Relaxed structures: P63/mcm Ti5Si3(0001) on C2/c MgGeO3(11-1)

2 cells of Ti5Si3(0001) on 2 of MgGeO3(11-1), with [11-20] along [112]; the film is strained by +4.6% and +0.7% in the plane and −1.0% along its normal. The learned potential PET-MAD placed the film on the substrate, for up to three pairs of terminations. DFT then relaxed up to 6 Å on each side of the interface, with the rest of the substrate held and the rest of the film rigid, and the same atoms of each slab alone.

The interface (40 Ge, 40 Mg, 120 O, 30 Si and 50 Ti atoms), relaxed in r2SCAN+rVV10:
280
Lattice="0.1938 7.7464 0 -13.0369 0 0 0 0 48" pbc="T T F"
O -11.361 5.554 7.439
O -4.843 5.554 7.439
O -10.489 3.039 7.588
O -3.97 3.039 7.588
Mg -8.748 3.779 7.932
Mg -2.23 3.779 7.932
O -9.838 0.271 7.984
O -3.32 0.271 7.984
O -6.966 4.421 7.986
O -0.447 4.421 7.986
Ge -11.851 3.916 8.16
Ge -5.333 3.916 8.16
Ge -10.336 6.548 8.409
Ge -3.817 6.548 8.409
O -12.498 2.02 8.841
O -5.98 2.02 8.841
O -9.072 5.458 8.957
O -2.554 5.458 8.957
Mg -10.48 1.683 9.111
Mg -3.962 1.683 9.111
Mg -7.139 6.151 9.135
Mg -0.621 6.151 9.135
O -8.709 2.673 9.599
O -2.19 2.673 9.599
O -11.589 6.852 9.723
O -5.07 6.852 9.723
Ge -7.3 1.671 9.926
Ge -0.781 1.671 9.926
O -11.306 4.046 10.08
O -4.787 4.046 10.08
O -7.786 0.046 10.179
O -1.268 0.046 10.179
Mg -9.266 4.408 10.665
Mg -2.748 4.408 10.665
O -7.292 5.102 10.912
O -0.773 5.102 10.912
O -10.55 1.109 11.213
O -4.032 1.109 11.213
Ge -12.542 4.007 11.34
Ge -6.023 4.007 11.34
Ge -11.078 7.208 11.382
Ge -4.559 7.208 11.382
O -6.664 2.364 11.527
O -0.146 2.364 11.527
O -9.799 6.091 11.778
O -3.281 6.091 11.778
Mg -7.803 6.796 11.975
Mg -1.284 6.796 11.975
O -9.407 3.454 12.388
O -2.888 3.454 12.388
O -12.42 7.348 12.427
O -5.902 7.348 12.427
Ge -9.764 1.816 12.669
Ge -3.246 1.816 12.669
O -12.009 4.455 12.994
O -5.491 4.455 12.994
O -8.555 0.651 13.135
O -2.036 0.651 13.135
Mg -6.581 1.306 13.374
Mg -0.062 1.306 13.374
Mg -9.981 4.985 13.541
Mg -3.462 4.985 13.541
O -8.007 5.639 13.78
O -1.488 5.639 13.78
O -11.071 1.836 13.921
O -4.552 1.836 13.921
Ge -6.797 4.475 14.246
Ge -0.279 4.475 14.246
O -7.243 2.845 14.494
O -0.724 2.845 14.494
O -10.463 6.671 14.534
O -3.944 6.671 14.534
Mg -8.564 7.275 14.907
Mg -2.046 7.275 14.907
O -6.77 0.193 15.137
O -0.252 0.193 15.137
O -9.872 3.948 15.441
O -3.354 3.948 15.441
Ge -10.574 2.288 15.603
Ge -4.055 2.288 15.603
Ge -11.822 6.828 15.558
Ge -5.304 6.828 15.558
O -12.523 5.168 15.72
O -6.005 5.168 15.72
O -9.3 1.176 16.024
O -2.782 1.176 16.024
Mg -7.313 1.841 16.254
Mg -0.795 1.841 16.254
O -11.933 2.445 16.627
O -5.414 2.445 16.627
O -8.634 6.271 16.667
O -2.116 6.271 16.667
Ge -9.08 4.64 16.915
Ge -2.562 4.64 16.915
O -11.325 7.279 17.24
O -4.806 7.279 17.24
O -7.87 3.476 17.381
O -1.352 3.476 17.381
Mg -12.415 4.131 17.62
Mg -5.896 4.131 17.62
Mg -9.49 0.063 17.787
Mg -2.972 0.063 17.787
O -7.516 0.718 18.026
O -0.998 0.718 18.026
O -10.386 4.661 18.167
O -3.868 4.661 18.167
Ge -12.631 7.3 18.492
Ge -6.113 7.3 18.492
O -6.558 5.669 18.74
O -0.04 5.669 18.74
O -9.972 1.749 18.78
O -3.454 1.749 18.78
Mg -8.073 2.353 19.153
Mg -1.555 2.353 19.153
O -12.605 3.018 19.383
O -6.086 3.018 19.383
O -9.188 6.773 19.687
O -2.669 6.773 19.687
Ge -11.332 1.906 19.804
Ge -4.813 1.906 19.804
Ge -9.889 5.113 19.849
Ge -3.371 5.113 19.849
O -12.033 0.246 19.966
O -5.514 0.246 19.966
O -8.616 4 20.27
O -2.098 4 20.27
Mg -6.629 4.666 20.5
Mg -0.11 4.666 20.5
O -8.144 1.349 20.913
O -1.625 1.349 20.913
O -11.248 5.27 20.872
O -4.73 5.27 20.872
Ge -8.396 7.465 21.161
Ge -1.877 7.465 21.161
O -10.834 2.357 21.486
O -4.316 2.357 21.486
O -7.186 6.301 21.627
O -0.668 6.301 21.627
Mg -11.73 6.955 21.866
Mg -5.212 6.955 21.866
Mg -8.806 2.888 22.033
Mg -2.288 2.888 22.033
O -6.832 3.542 22.272
O -0.313 3.542 22.272
O -9.702 7.486 22.413
O -3.184 7.486 22.413
Ge -12.152 2.371 22.711
Ge -5.619 2.392 22.748
O -12.562 0.746 23.011
O -6.075 0.763 22.955
O -9.295 4.583 23.011
O -2.748 4.575 23.103
Mg -7.382 5.122 23.427
Mg -0.864 5.199 23.444
O -5.392 5.812 23.611
O -11.935 5.867 23.669
O -2.112 1.835 23.821
O -8.715 1.84 23.994
Ge -10.651 4.751 24.024
Ge -9.413 0.201 24.091
Ge -2.856 0.209 24.087
Ge -4.122 4.738 24.106
O -11.364 3.103 24.16
O -4.817 3.071 24.219
O -7.951 6.811 24.448
O -1.396 6.864 24.633
Mg -5.97 7.501 24.674
Mg -12.46 7.525 24.826
O -10.759 0.308 25.15
O -4.25 0.294 25.056
O -0.895 4.221 25.24
Ge -1.421 2.586 25.336
O -7.534 4.075 25.253
Ge -8.048 2.465 25.614
O -10.147 5.176 25.697
O -3.627 5.111 25.823
O -6.699 1.367 25.913
O -0.141 1.467 25.873
Mg -11.232 2.101 25.917
Mg -4.623 1.979 26.08
Mg -8.156 5.726 26.138
O -6.142 6.239 26.303
Mg -1.56 5.744 26.425
O -2.619 2.191 26.515
O -9.395 2.417 26.744
Ge -4.992 5.16 27.008
O -12.555 6.354 26.957
Ge -11.287 5.145 27.079
O -5.304 3.496 27.35
O -8.335 7.235 27.294
O -11.643 3.486 27.36
Mg -6.652 0.08 27.508
Mg -1.207 1.115 27.65
O -2.165 7.213 27.635
O -4.871 0.95 27.856
O -10.389 5.812 28.458
O -12.313 1.332 28.593
O -4.902 6.041 28.564
Ge -9.062 0.341 28.737
Ti -10.584 2.404 28.755
Ti -3.525 7.477 28.794
Ge -2.308 3.518 28.885
Ti -4.99 2.473 29.04
Ti -11.694 7.235 29.014
Si -7.602 3.834 30.321
Ti -9.463 5.685 30.332
Ti -5.811 5.851 30.444
Ti -12.786 1.874 30.532
Si -1.137 7.538 30.495
Si -11.694 4.208 30.608
Ti -1.122 4.86 30.662
Si -10.384 0.486 30.847
Si -5.179 0.547 30.838
Ti -7.7 0.975 30.76
Ti -2.843 1.839 30.752
Si -3.681 4.329 30.793
Ti -9.776 2.85 31.624
Ti -12.006 6.659 31.671
Ti -5.602 2.904 31.757
Ti -3.211 6.682 31.756
Si -11.683 1.281 32.992
Ti -7.634 4.736 32.996
Si -10.2 5.171 32.964
Si -5.054 5.187 33.029
Ti -1.246 0.804 33.072
Si -3.834 1.268 33.087
Ti -12.561 3.767 33.1
Si -1.096 5.839 33.122
Ti -9.14 7.638 33.136
Si -7.732 2.01 33.165
Ti -2.714 3.717 33.157
Ti -5.992 7.649 33.153
Ti -9.916 2.846 34.296
Ti -5.521 2.87 34.34
Ti -11.928 6.7 34.303
Ti -3.279 6.677 34.346
Si -10.335 0.492 35.594
Si -5.224 0.492 35.595
Ti -7.761 0.944 35.596
Ti -12.682 1.915 35.596
Ti -2.87 1.863 35.595
Si -7.696 3.687 35.596
Si -11.645 4.365 35.595
Si -3.72 4.365 35.594
Ti -1.145 4.817 35.596
Ti -9.292 5.736 35.595
Ti -6.067 5.788 35.596
Si -1.081 7.561 35.596
Ti -9.894 2.824 36.867
Ti -5.524 2.846 36.869
Ti -11.945 6.72 36.869
Ti -3.279 6.697 36.867
Ti -1.227 0.855 38.085
Si -11.67 1.288 38.129
Si -3.793 1.296 38.117
Si -7.719 1.998 38.11
Ti -2.699 3.735 38.067
Ti -12.562 3.783 38.078
Ti -7.648 4.728 38.085
Si -10.215 5.169 38.117
Si -5.055 5.161 38.129
Si -1.104 5.871 38.11
Ti -9.121 7.608 38.067
Ti -5.947 7.656 38.078
Ti -9.875 2.842 39.549
Ti -5.553 2.83 39.55
Ti -11.975 6.703 39.55
Ti -3.259 6.715 39.549
Ti -12.737 1.943 40.43
Ti -6.121 5.816 40.43
Si -10.327 0.483 40.498
Ti -7.773 0.895 40.473
Ti -2.826 1.899 40.466
Si -3.712 4.356 40.498
Ti -1.157 4.769 40.473
Ti -9.247 5.772 40.466
Si -5.26 0.464 40.57
Si -7.694 3.75 40.605
Si -11.682 4.337 40.57
Si -1.079 7.623 40.605

The strained slab of P63/mcm Ti5Si3(0001) alone (30 Si and 50 Ti atoms), relaxed in r2SCAN+rVV10:
80
Lattice="0.1938 7.7464 0 -13.0369 0 0 0 0 25.6" pbc="T T F"
Ti -9.887 2.896 7.146
Ti -5.522 2.896 7.146
Ti -11.944 6.77 7.146
Ti -3.272 6.77 7.146
Si -5.25 0.55 8.247
Si -10.327 0.556 8.244
Si -7.703 3.8 8.223
Si -11.671 4.423 8.247
Si -3.712 4.43 8.244
Si -1.087 7.674 8.223
Ti -7.773 1.146 8.514
Ti -2.952 1.905 8.525
Ti -1.158 5.019 8.514
Ti -9.373 5.778 8.525
Ti -12.614 1.931 8.551
Ti -6 5.805 8.552
Ti -9.902 2.89 9.586
Ti -5.537 2.919 9.586
Ti -11.958 6.792 9.586
Ti -3.286 6.764 9.586
Ti -1.243 0.885 10.852
Si -11.709 1.371 10.941
Si -3.784 1.372 10.933
Si -7.729 2.044 10.945
Ti -2.757 3.839 10.858
Ti -12.558 3.871 10.861
Ti -7.664 4.757 10.852
Si -10.206 5.245 10.933
Si -5.094 5.244 10.94
Si -1.114 5.917 10.945
Ti -9.178 7.712 10.858
Ti -5.943 7.744 10.861
Ti -9.905 2.891 12.147
Ti -5.532 2.917 12.147
Ti -11.953 6.79 12.147
Ti -3.289 6.764 12.147
Si -10.342 0.558 13.423
Si -5.231 0.558 13.424
Ti -7.768 1.01 13.424
Ti -2.878 1.929 13.424
Ti -12.689 1.981 13.425
Si -7.704 3.753 13.424
Si -11.653 4.431 13.424
Si -3.727 4.431 13.423
Ti -1.153 4.883 13.424
Ti -9.299 5.802 13.424
Ti -6.074 5.854 13.425
Si -1.088 7.626 13.424
Ti -9.902 2.89 14.696
Ti -5.531 2.912 14.698
Ti -11.953 6.785 14.698
Ti -3.286 6.763 14.696
Ti -1.234 0.92 15.914
Si -3.8 1.361 15.945
Si -7.727 2.064 15.938
Ti -12.569 3.849 15.906
Ti -2.707 3.801 15.895
Ti -7.656 4.793 15.914
Si -10.222 5.235 15.945
Si -1.111 5.937 15.938
Ti -9.128 7.674 15.895
Ti -5.954 7.722 15.906
Si -11.677 1.354 15.957
Si -5.062 5.227 15.957
Ti -9.882 2.908 17.377
Ti -5.56 2.896 17.378
Ti -11.982 6.769 17.378
Ti -3.267 6.781 17.377
Si -10.334 0.549 18.327
Ti -7.78 0.961 18.301
Ti -12.744 2.008 18.259
Ti -2.833 1.965 18.295
Si -3.719 4.422 18.327
Ti -1.164 4.834 18.301
Ti -9.255 5.838 18.295
Ti -6.129 5.881 18.259
Si -5.267 0.529 18.399
Si -7.702 3.816 18.433
Si -11.689 4.403 18.399
Si -1.087 7.689 18.433

The interface (40 Ge, 40 Mg, 120 O, 30 Si and 50 Ti atoms), relaxed in r2SCAN+rVV10:
280
Lattice="0.1938 7.7464 0 -13.0369 0 0 0 0 48" pbc="T T F"
O -11.361 5.554 6.921
O -4.843 5.554 6.921
O -10.489 3.039 7.07
O -3.97 3.039 7.07
Mg -8.748 3.779 7.415
Mg -2.23 3.779 7.415
O -9.838 0.271 7.467
O -3.32 0.271 7.467
O -6.966 4.421 7.468
O -0.447 4.421 7.468
Ge -11.851 3.916 7.642
Ge -5.333 3.916 7.642
Ge -10.336 6.548 7.892
Ge -3.817 6.548 7.892
O -12.498 2.02 8.324
O -5.98 2.02 8.324
O -9.072 5.458 8.439
O -2.554 5.458 8.439
Mg -10.48 1.683 8.593
Mg -3.962 1.683 8.593
Mg -7.139 6.151 8.617
Mg -0.621 6.151 8.617
O -8.709 2.673 9.081
O -2.19 2.673 9.081
O -11.589 6.852 9.205
O -5.07 6.852 9.205
Ge -7.3 1.671 9.409
Ge -0.781 1.671 9.409
O -11.306 4.046 9.563
O -4.787 4.046 9.563
O -7.786 0.046 9.661
O -1.268 0.046 9.661
Mg -9.266 4.408 10.147
Mg -2.748 4.408 10.147
O -7.292 5.102 10.394
O -0.773 5.102 10.394
O -10.55 1.109 10.695
O -4.032 1.109 10.695
Ge -12.542 4.007 10.822
Ge -6.023 4.007 10.822
Ge -11.078 7.208 10.865
Ge -4.559 7.208 10.865
O -6.664 2.364 11.01
O -0.146 2.364 11.01
O -9.799 6.091 11.26
O -3.281 6.091 11.26
Mg -7.803 6.796 11.457
Mg -1.284 6.796 11.457
O -9.407 3.454 11.87
O -2.888 3.454 11.87
O -12.42 7.348 11.91
O -5.902 7.348 11.91
Ge -9.764 1.816 12.152
Ge -3.246 1.816 12.152
O -12.009 4.455 12.476
O -5.491 4.455 12.476
O -8.555 0.651 12.617
O -2.036 0.651 12.617
Mg -6.581 1.306 12.856
Mg -0.062 1.306 12.856
Mg -9.981 4.985 13.024
Mg -3.462 4.985 13.024
O -8.007 5.639 13.263
O -1.488 5.639 13.263
O -11.071 1.836 13.404
O -4.552 1.836 13.404
Ge -6.797 4.475 13.728
Ge -0.279 4.475 13.728
O -7.243 2.845 13.976
O -0.724 2.845 13.976
O -10.463 6.671 14.017
O -3.944 6.671 14.017
Mg -8.564 7.275 14.39
Mg -2.046 7.275 14.39
O -6.77 0.193 14.619
O -0.252 0.193 14.619
O -9.872 3.948 14.923
O -3.354 3.948 14.923
Ge -11.822 6.828 15.04
Ge -5.304 6.828 15.04
Ge -10.574 2.288 15.086
Ge -4.055 2.288 15.086
O -12.523 5.168 15.203
O -6.005 5.168 15.203
O -9.3 1.176 15.506
O -2.782 1.176 15.506
Mg -7.313 1.841 15.736
Mg -0.795 1.841 15.736
O -11.933 2.445 16.109
O -5.414 2.445 16.109
O -8.634 6.271 16.15
O -2.116 6.271 16.15
Ge -9.08 4.64 16.398
Ge -2.562 4.64 16.398
O -11.325 7.279 16.722
O -4.806 7.279 16.722
O -7.87 3.476 16.863
O -1.352 3.476 16.863
Mg -12.415 4.131 17.102
Mg -5.896 4.131 17.102
Mg -9.49 0.063 17.27
Mg -2.972 0.063 17.27
O -7.516 0.718 17.509
O -0.998 0.718 17.509
O -10.386 4.661 17.649
O -3.868 4.661 17.649
Ge -12.631 7.3 17.974
Ge -6.113 7.3 17.974
O -6.558 5.669 18.222
O -0.04 5.669 18.222
O -9.972 1.749 18.263
O -3.454 1.749 18.263
Mg -8.073 2.353 18.636
Mg -1.555 2.353 18.636
O -12.605 3.018 18.865
O -6.086 3.018 18.865
O -9.188 6.773 19.169
O -2.669 6.773 19.169
Ge -11.332 1.906 19.286
Ge -4.813 1.906 19.286
Ge -9.889 5.113 19.331
Ge -3.371 5.113 19.331
O -12.033 0.246 19.448
O -5.514 0.246 19.448
O -8.616 4 19.752
O -2.098 4 19.752
Mg -6.629 4.666 19.982
Mg -0.11 4.666 19.982
O -8.144 1.349 20.395
O -1.625 1.349 20.395
O -11.248 5.27 20.355
O -4.73 5.27 20.355
Ge -8.396 7.465 20.643
Ge -1.877 7.465 20.643
O -10.834 2.357 20.968
O -4.316 2.357 20.968
O -7.186 6.301 21.109
O -0.668 6.301 21.109
Mg -11.73 6.955 21.348
Mg -5.212 6.955 21.348
Mg -8.806 2.888 21.515
Mg -2.288 2.888 21.515
O -6.832 3.542 21.754
O -0.313 3.542 21.754
O -9.702 7.486 21.895
O -3.184 7.486 21.895
Ge -12.157 2.361 22.21
Ge -5.623 2.387 22.215
O -12.582 0.733 22.494
O -6.057 0.761 22.49
O -9.309 4.546 22.54
O -2.734 4.576 22.46
Mg -7.377 5.12 22.885
Mg -0.865 5.143 22.929
O -11.933 5.799 23.124
O -5.398 5.829 23.06
O -8.686 1.804 23.538
O -2.118 1.824 23.47
Ge -4.093 4.761 23.48
Ge -9.371 0.151 23.562
Ge -2.875 0.19 23.586
O -4.789 3.092 23.642
Ge -10.669 4.686 23.574
O -11.368 3.016 23.694
O -7.903 6.786 23.945
O -1.404 6.849 24.083
Mg -5.922 7.464 24.22
Mg -12.457 7.44 24.255
O -10.733 0.198 24.589
O -4.225 0.36 24.629
O -7.438 4.051 24.682
O -0.894 4.104 24.759
Ge -1.411 2.49 25.02
O -3.5 5.291 25.047
Ge -7.998 2.488 25.107
O -10.168 4.999 25.248
O -6.664 1.39 25.519
O -0.111 1.396 25.498
Mg -11.107 1.915 25.464
Mg -4.719 2.123 25.465
Mg -8.069 5.645 25.602
Mg -1.541 5.682 25.806
O -6.116 6.268 25.879
O -12.651 6.324 26.059
O -2.721 2.332 26.198
O -9.301 2.517 26.291
Ge -4.659 5.467 26.511
O -4.905 3.679 26.664
Ge -11.187 5.518 26.72
O -8.436 7.151 26.763
Mg -6.854 0.08 27.045
Mg -0.051 0.258 27.216
O -11.14 0.972 27.291
O -11.575 3.934 27.637
Ge -3.215 3.487 27.677
O -1.646 7.205 27.829
Ge -9.787 7.198 27.856
O -5.149 0.096 28.031
Ti -10.312 2.493 28.205
Ti -3.367 6.671 28.37
O -12.243 6.314 28.969
O -5.769 2.458 29.157
Ti -12.234 4.439 29.637
Ti -5.696 0.602 29.751
Si -8.403 0.884 29.806
Ti -0.795 7.136 29.799
Si -1.786 4.731 29.915
Si -12.402 1.595 29.959
Ti -4.265 3.243 30.027
Ti -7.247 3.287 29.956
Si -9.606 4.677 30.034
Si -5.661 5.475 29.968
Ti -10.789 7.077 30.112
Si -3.198 0.883 30.262
Ti -10.151 2.351 30.991
Ti -1.449 2.471 31.01
Ti -7.86 6.3 30.95
Ti -3.48 6.245 31.086
Si -1.921 0.092 32.323
Si -12.289 3.253 32.276
Si -8.351 3.94 32.301
Si -5.674 7.107 32.312
Si -9.803 0.039 32.402
Ti -12.367 0.543 32.407
Ti -7.482 1.444 32.361
Si -3.168 3.943 32.421
Ti -5.747 4.387 32.41
Ti -10.656 5.313 32.427
Ti -0.812 5.349 32.404
Ti -4.262 1.474 32.523
Ti -10.125 2.409 33.608
Ti -1.423 2.396 33.638
Ti -7.858 6.246 33.611
Ti -3.503 6.294 33.652
Ti -5.822 0.42 34.912
Si -8.359 0.872 34.912
Si -3.248 0.872 34.911
Si -12.309 1.55 34.912
Ti -7.323 3.322 34.913
Ti -4.098 3.374 34.912
Ti -12.244 4.293 34.912
Si -9.67 4.745 34.911
Si -1.744 4.745 34.912
Si -5.693 5.423 34.912
Ti -10.519 7.248 34.912
Ti -0.708 7.195 34.913
Ti -10.111 2.413 36.182
Ti -1.444 2.39 36.177
Ti -7.866 6.263 36.177
Ti -3.496 6.286 36.182
Si -9.789 0.038 37.415
Si -1.876 0.084 37.41
Ti -12.344 0.531 37.443
Ti -7.454 1.445 37.425
Ti -4.239 1.475 37.43
Si -12.311 3.249 37.405
Si -3.173 3.912 37.415
Si -8.298 3.957 37.41
Ti -5.729 4.404 37.443
Ti -10.66 5.348 37.43
Ti -0.838 5.318 37.425
Si -5.696 7.122 37.405
Ti -10.115 2.413 38.693
Ti -3.5 6.286 38.693
Ti -1.425 2.402 38.865
Ti -7.847 6.275 38.865
Ti -7.305 3.306 39.742
Ti -0.689 7.179 39.742
Ti -5.79 0.447 39.776
Ti -4.125 3.373 39.78
Ti -12.212 4.32 39.776
Ti -10.546 7.246 39.78
Si -3.244 0.842 39.946
Si -9.666 4.715 39.946
Si -8.359 0.911 39.982
Si -12.273 1.552 40.024
Si -1.744 4.784 39.982
Si -5.658 5.425 40.024
Ti -10.101 2.435 41.117
Ti -3.486 6.308 41.117

The strained slab of P63/mcm Ti5Si3(0001) alone (30 Si and 50 Ti atoms), relaxed in r2SCAN+rVV10:
80
Lattice="0.1938 7.7464 0 -13.0369 0 0 0 0 25.6" pbc="T T F"
Ti -9.958 1.951 6.574
Ti -3.343 5.824 6.574
Si -12.129 1.046 7.641
Si -5.514 4.919 7.641
Si -8.174 0.446 7.683
Si -3.128 0.403 7.696
Si -9.55 4.276 7.696
Si -1.559 4.319 7.683
Ti -3.905 2.933 7.917
Ti -12.066 3.747 7.909
Ti -10.327 6.806 7.917
Ti -5.45 7.62 7.909
Ti -7.206 2.872 7.958
Ti -0.59 6.745 7.958
Ti -1.281 1.92 8.825
Ti -7.703 5.793 8.825
Ti -9.957 1.951 9
Ti -3.342 5.824 9
Ti -12.191 0.077 10.23
Ti -5.576 3.95 10.23
Ti -7.296 0.975 10.253
Ti -4.07 1 10.252
Si -12.149 2.777 10.306
Si -8.153 3.491 10.308
Si -3.006 3.453 10.291
Ti -0.681 4.848 10.253
Ti -10.492 4.873 10.252
Si -5.534 6.65 10.306
Si -9.428 7.326 10.291
Si -1.538 7.364 10.308
Ti -9.954 1.944 11.522
Ti -1.286 1.919 11.529
Ti -7.708 5.792 11.529
Ti -3.339 5.817 11.522
Si -8.204 0.403 12.8
Si -3.092 0.404 12.799
Si -12.153 1.081 12.8
Ti -7.167 2.854 12.801
Ti -3.942 2.906 12.8
Ti -12.088 3.825 12.8
Si -9.514 4.277 12.799
Si -1.588 4.277 12.8
Si -5.537 4.955 12.8
Ti -0.552 6.727 12.801
Ti -10.363 6.779 12.8
Ti -5.473 7.698 12.8
Ti -9.955 1.944 14.071
Ti -1.288 1.921 14.065
Ti -7.71 5.795 14.065
Ti -3.34 5.818 14.071
Ti -12.189 0.062 15.332
Ti -7.298 0.977 15.313
Ti -4.083 1.007 15.319
Si -12.155 2.78 15.293
Si -3.017 3.443 15.303
Si -8.142 3.489 15.299
Ti -5.573 3.935 15.332
Ti -0.683 4.85 15.313
Ti -10.505 4.88 15.319
Si -5.54 6.653 15.293
Si -9.439 7.316 15.303
Si -1.527 7.362 15.299
Ti -9.959 1.944 16.581
Ti -3.344 5.818 16.581
Ti -1.269 1.933 16.753
Ti -7.691 5.806 16.753
Ti -7.149 2.837 17.63
Ti -0.533 6.71 17.63
Ti -3.969 2.905 17.669
Ti -12.056 3.851 17.664
Ti -10.391 6.778 17.669
Ti -5.441 7.725 17.664
Si -3.089 0.373 17.834
Si -9.51 4.247 17.834
Si -8.204 0.443 17.87
Si -12.118 1.083 17.913
Si -1.588 4.316 17.87
Si -5.502 4.957 17.913
Ti -9.945 1.967 19.005
Ti -3.33 5.84 19.005
